Relaxed structures from a DFT study of one NO molecule on free-standing monolayer h-BN with a triangular nine-atom hole (six B and three N) whose 9 rim atoms each carry one H

They can include metastable forms, forms that only their symmetry keeps from distorting, and reference structures, such as a clean host or a free molecule. Many lattices were held, and may come from another functional. Learned potentials proposed many of the starting structures, and made any amorphous part.

A sheet (42 B, 9 H, 46 N and 1 O atoms, net moment 1 μB), relaxed in r2SCAN+rVV10:
98
Lattice="14.9898 8.6544 0 -14.9898 8.6544 0 0 0 14" pbc="T T F"
H 1.778 16.277 5.418
H -11.918 9.823 5.454
N 2.616 15.797 5.712
N -11.108 9.325 5.789
B -11.162 7.899 5.893
H 0.45 14.137 5.851
B 2.542 14.391 6.021
N 1.312 13.662 6.075
B -9.97 10.095 6.222
N -9.959 7.194 6.262
N 3.769 13.695 6.328
B -9.972 5.759 6.405
B -8.728 7.928 6.439
N -8.735 9.373 6.432
N 4.973 2.876 6.451
B 1.239 12.279 6.463
B 3.748 12.264 6.515
H -2.522 1.962 6.564
B 3.734 3.612 6.63
B 6.22 3.602 6.595
N -8.741 5.046 6.637
N 3.728 5.06 6.629
N -7.494 7.21 6.645
B -7.503 10.099 6.611
N -7.515 11.542 6.649
N 2.49 11.556 6.557
N -2.515 2.954 6.738
N 6.219 5.046 6.693
N 1.229 5.079 6.736
B -7.494 5.768 6.718
B 2.48 5.789 6.69
B 4.975 5.778 6.664
N 2.479 7.234 6.693
N 4.975 7.221 6.708
B -6.253 7.939 6.744
B 3.729 7.948 6.696
B 1.231 7.963 6.721
N -6.258 9.381 6.727
N 1.23 9.408 6.696
N 3.731 9.391 6.695
B -0.016 10.141 6.75
B 2.485 10.118 6.66
B 4.983 10.105 6.731
N 4.991 11.546 6.67
N -0.015 11.595 6.736
B 6.242 12.262 6.739
H -0.012 1.931 6.786
N -0.016 2.941 6.79
N 2.482 2.953 6.836
B -1.264 3.636 6.779
B 1.231 3.636 6.797
N -1.262 5.079 6.834
B -0.016 5.801 6.781
B 7.462 5.767 6.842
N -0.016 7.244 6.773
B 6.221 7.938 6.815
B -1.263 7.964 6.816
N -3.762 9.393 6.839
N -1.261 9.409 6.818
N 6.225 9.381 6.827
B -5.014 10.107 6.81
B -6.274 12.263 6.809
B -3.768 3.613 6.943
N -6.253 5.048 6.873
N 8.708 5.046 6.913
N -3.761 5.062 6.94
B -5.008 5.779 6.901
B -2.513 5.79 6.874
N -5.008 7.222 6.85
N -2.511 7.235 6.857
N 7.461 7.209 6.917
B -3.761 7.95 6.852
B -2.515 10.121 6.854
B 7.471 10.099 6.947
N -5.021 11.547 6.864
N 7.482 11.542 6.911
N -2.519 11.56 6.938
H 2.487 1.964 7.027
B -3.777 12.269 6.998
B -1.267 12.286 7.007
B 8.736 12.258 6.973
B 9.943 5.761 7.129
B 8.697 7.927 7.118
N 8.702 9.373 7.128
N 9.983 11.532 7.122
N -3.797 13.698 7.183
N 9.928 7.194 7.281
B 9.937 10.094 7.343
N -1.333 13.675 7.371
B -2.564 14.403 7.454
B 11.141 7.899 7.626
H -0.471 14.152 7.593
N 12.357 7.149 7.762
N -13.9 8.188 7.798
N 11.075 9.323 7.767
H 13.214 7.639 7.973
H 11.881 9.818 8.116
O -13.178 8.65 8.582

A sheet (42 B, 9 H, 46 N and 1 O atoms, net moment 1 μB), relaxed in r2SCAN+rVV10:
98
Lattice="14.9898 8.6544 0 -14.9898 8.6544 0 0 0 14" pbc="T T F"
H -11.891 9.801 4.668
H 1.771 16.272 4.775
N -11.09 9.308 5.031
N 2.621 15.783 5.014
B -11.156 7.882 5.169
H 0.454 14.123 5.175
B 2.549 14.384 5.331
N 1.317 13.654 5.406
N -9.948 7.18 5.533
B -9.957 10.08 5.468
N 3.778 13.682 5.623
B -8.718 7.914 5.705
N -8.724 9.359 5.695
N -10.005 11.518 5.692
B 5.027 14.4 5.687
H -2.517 1.947 5.813
B 1.248 12.269 5.785
B 3.757 12.254 5.815
H -0.011 1.921 5.94
B 3.744 3.599 5.866
N 3.738 5.047 5.885
B 4.985 5.765 5.932
N -7.483 7.197 5.913
B -7.494 10.086 5.88
N -7.505 11.529 5.917
N 2.499 11.544 5.869
B -8.759 12.244 5.853
N 6.26 13.687 5.915
N -2.51 2.943 5.967
N -0.011 2.929 5.99
N 2.488 2.938 6.049
B -1.261 3.625 5.999
B 1.24 3.624 6.015
N 6.229 5.033 5.96
N 1.238 5.066 5.983
B -7.484 5.754 5.99
B -0.008 5.789 6.037
B 2.491 5.777 5.951
N -0.007 7.23 6.049
N 2.488 7.221 5.972
N 4.985 7.208 5.989
B -6.244 7.926 6.016
B 3.739 7.936 5.981
B 1.241 7.95 6.006
N -6.248 9.369 6.002
N 1.239 9.395 5.997
N 3.74 9.378 5.991
B 2.494 10.106 5.963
B 4.992 10.093 6.023
N 5 11.533 5.962
B 6.252 12.249 6.022
N -6.243 5.034 6.141
N -1.254 5.066 6.079
B -2.505 5.778 6.132
B 7.471 5.754 6.12
N -4.998 7.209 6.122
N -2.502 7.222 6.13
B -3.752 7.937 6.13
B 6.231 7.925 6.098
B -1.255 7.951 6.099
N -3.754 9.379 6.127
N -1.253 9.396 6.117
N 6.235 9.368 6.114
B -5.005 10.094 6.095
B -0.006 10.128 6.057
N -0.006 11.582 6.056
B -6.265 12.25 6.091
H 2.493 1.944 6.213
B -3.76 3.6 6.192
N -3.752 5.048 6.195
N 8.717 5.033 6.197
B -4.999 5.766 6.166
N 7.47 7.196 6.2
B -2.507 10.107 6.153
B 7.481 10.086 6.229
N -5.013 11.534 6.155
N -2.512 11.545 6.247
N 7.492 11.529 6.19
B 8.746 12.244 6.243
B -3.77 12.254 6.3
B -1.26 12.269 6.326
B 9.951 5.747 6.422
B 8.706 7.914 6.401
N 8.713 9.36 6.407
N 9.994 11.519 6.385
N -3.79 13.683 6.487
N 9.936 7.181 6.57
B 9.95 10.082 6.614
N -1.328 13.656 6.698
B -2.559 14.388 6.768
B 11.149 7.887 6.914
H -0.465 14.127 6.925
N 11.09 9.314 7.035
N 12.363 7.136 7.067
H 13.214 7.633 7.288
H 11.905 9.8 7.377
N -0.678 1.393 8.376
O -0.646 2.047 9.332

A sheet (42 B, 9 H, 46 N and 1 O atoms, net moment 1 μB), relaxed in r2SCAN+rVV10:
98
Lattice="14.9898 8.6544 0 -14.9898 8.6544 0 0 0 14" pbc="T T F"
O 13.212 8.617 5.41
H -11.878 9.821 5.901
H -13.209 7.641 6.031
N -12.353 7.152 6.247
N 13.927 8.207 6.227
N -11.072 9.327 6.253
B -11.138 7.902 6.39
H 0.476 14.154 6.403
N 1.336 13.677 6.628
B 2.568 14.406 6.553
N -9.926 7.198 6.739
B -9.935 10.098 6.678
N 3.8 13.701 6.83
B -9.941 5.764 6.889
B -8.695 7.93 6.904
N -8.701 9.376 6.895
N -9.981 11.535 6.898
H -2.486 1.966 7
B -8.735 12.261 7.047
B 1.27 12.289 6.994
B 3.779 12.272 7.014
B 3.769 3.616 7.075
N -8.707 5.05 7.109
N 3.763 5.065 7.079
N 6.254 5.051 7.147
B 2.514 5.793 7.143
B 5.009 5.783 7.119
N -7.459 7.213 7.104
B -7.469 10.102 7.072
N -7.48 11.546 7.108
N 2.521 11.563 7.069
H 0.012 1.934 7.233
N 0.017 2.944 7.227
N -2.48 2.956 7.186
B -1.23 3.639 7.222
B 1.265 3.639 7.238
N 1.263 5.082 7.183
B -7.46 5.77 7.18
B 0.018 5.804 7.233
N 0.018 7.247 7.238
N 2.512 7.238 7.159
N 5.009 7.226 7.171
B -6.219 7.941 7.204
B 1.265 7.967 7.196
B 3.762 7.954 7.166
N -6.224 9.384 7.19
N 1.263 9.413 7.189
N 3.764 9.396 7.176
B 2.517 10.124 7.155
B 5.015 10.111 7.208
N 5.024 11.551 7.153
B 6.275 12.266 7.211
N 2.516 2.958 7.278
N -6.218 5.05 7.329
N -1.228 5.082 7.28
B -2.479 5.792 7.326
B 7.495 5.771 7.303
N -4.974 7.224 7.308
N -2.477 7.237 7.317
B 6.255 7.942 7.279
B -3.727 7.952 7.315
B -1.23 7.966 7.287
N -3.729 9.394 7.312
N -1.229 9.412 7.308
N 6.259 9.385 7.295
B -4.981 10.109 7.28
B -2.483 10.122 7.344
B 0.017 10.145 7.253
N -4.989 11.55 7.34
N 0.017 11.599 7.262
B -6.24 12.266 7.276
B -6.219 3.606 7.429
B -3.732 3.615 7.392
N 8.742 5.05 7.38
N -3.727 5.063 7.391
B -4.973 5.781 7.355
N 7.495 7.214 7.38
B 7.504 10.103 7.412
N 7.517 11.545 7.375
N -2.488 11.56 7.443
H 2.524 1.965 7.452
B -3.746 12.268 7.49
B -1.237 12.283 7.535
N -4.971 2.879 7.573
B 9.975 5.762 7.608
B 8.73 7.931 7.582
N 8.737 9.376 7.591
N -3.767 13.699 7.678
N 9.961 7.197 7.755
B 9.972 10.098 7.801
N -1.308 13.666 7.921
B -2.538 14.395 7.982
B 11.165 7.902 8.121
H -0.446 14.141 8.144
N 11.11 9.327 8.231
N 12.378 7.145 8.296
H 11.92 9.825 8.568
H -1.773 16.279 8.59
